Relaxed structures: WSeS on GeSe

In the stack, the two sheets are strained by up to about 3% to share a cell.

The stack (Ge24S23Se47W23), relaxed in r2SCAN+rVV10:
117
Lattice="11.7802 0 0 2.4176 17.6998 0 0 0 23.1132" pbc="T T F"
Ge 5.507 2.769 6.994
Ge 11.405 2.756 6.988
Ge 2.002 5.712 7.008
Ge 7.887 5.72 7.015
Ge 4.357 8.669 7.011
Ge 10.256 8.659 6.97
Ge 6.716 11.621 7.013
Ge 12.611 11.606 7.008
Ge 3.206 14.564 7.004
Ge 9.097 14.567 6.973
Ge 5.57 17.517 7.014
Ge 11.459 17.512 7.017
Se 5.678 0.206 7.135
Se 11.567 0.191 7.15
Se 2.159 3.145 7.137
Se 8.043 3.149 7.085
Se 4.528 6.105 7.129
Se 12.785 9.04 7.128
Se 6.888 9.051 7.101
Se 3.36 11.998 7.137
Se 9.247 12.003 7.14
Se 5.739 14.95 7.128
Se 11.628 14.943 7.099
Se 10.413 6.094 7.152
Se 11.001 3.124 9.44
Se 9.849 9.034 9.422
Se 8.7 14.951 9.433
Se 2.743 0.191 9.478
Se 8.629 0.186 9.48
Ge 8.454 2.766 9.548
Se 5.112 3.153 9.46
Se 1.598 6.076 9.472
Se 7.467 6.096 9.482
Se 3.953 9.046 9.478
Se 6.306 12 9.48
Se 12.209 11.974 9.471
Se 2.796 14.931 9.466
Ge 2.569 2.762 9.606
Ge 4.934 5.719 9.603
Ge 10.848 5.693 9.617
Ge 1.415 8.645 9.602
Ge 7.31 8.676 9.564
Ge 3.768 11.617 9.611
Ge 9.67 11.601 9.605
Ge 12.036 14.547 9.565
Ge 6.163 14.575 9.595
Ge 2.628 17.503 9.618
Ge 8.512 17.515 9.606
S 10.284 0.684 12.874
S 1.678 1.448 12.874
S 4.857 2.209 12.878
S 8.037 2.987 12.888
S 11.215 3.767 12.884
S 2.615 4.527 12.867
S 5.797 5.288 12.877
S 8.973 6.067 12.881
S 12.142 6.842 12.878
S 3.541 7.599 12.867
S 6.722 8.367 12.882
S 9.9 9.149 12.891
S 13.078 9.92 12.875
S 4.481 10.683 12.873
S 7.664 11.447 12.879
S 10.833 12.225 12.883
S 2.229 12.994 12.867
S 5.409 13.754 12.875
S 8.587 14.526 12.888
S 11.767 15.306 12.884
S 3.168 16.077 12.877
S 6.35 16.833 12.871
S 9.524 17.607 12.883
W 0.307 0.176 14.409
W 3.485 0.937 14.405
W 6.663 1.71 14.413
W 9.845 2.483 14.412
W 1.244 3.253 14.404
W 4.418 4.016 14.404
W 7.6 4.79 14.413
W 10.775 5.565 14.416
W 2.172 6.329 14.403
W 5.347 7.093 14.405
W 8.529 7.867 14.414
W 11.709 8.643 14.412
W 3.105 9.406 14.401
W 6.285 10.175 14.407
W 9.462 10.949 14.419
W 12.642 11.72 14.409
W 4.034 12.483 14.404
W 7.214 13.249 14.411
W 10.396 14.027 14.415
W 13.575 14.797 14.406
W 4.974 15.561 14.403
W 8.149 16.331 14.412
W 11.331 17.108 14.413
Se 10.286 0.682 16.114
Se 1.682 1.451 16.109
Se 4.854 2.216 16.11
Se 8.037 2.988 16.115
Se 11.22 3.76 16.112
Se 2.614 4.528 16.106
Se 5.789 5.293 16.109
Se 8.969 6.067 16.117
Se 12.151 6.84 16.113
Se 3.543 7.604 16.104
Se 6.718 8.371 16.11
Se 9.903 9.144 16.118
Se 13.084 9.916 16.109
Se 4.475 10.68 16.105
Se 7.653 11.449 16.116
Se 10.838 12.226 16.116
Se 2.234 12.995 16.108
Se 5.407 13.758 16.108
Se 8.586 14.529 16.116
Se 11.772 15.304 16.113
Se 3.169 16.072 16.107
Se 6.342 16.837 16.109
Se 9.522 17.609 16.114
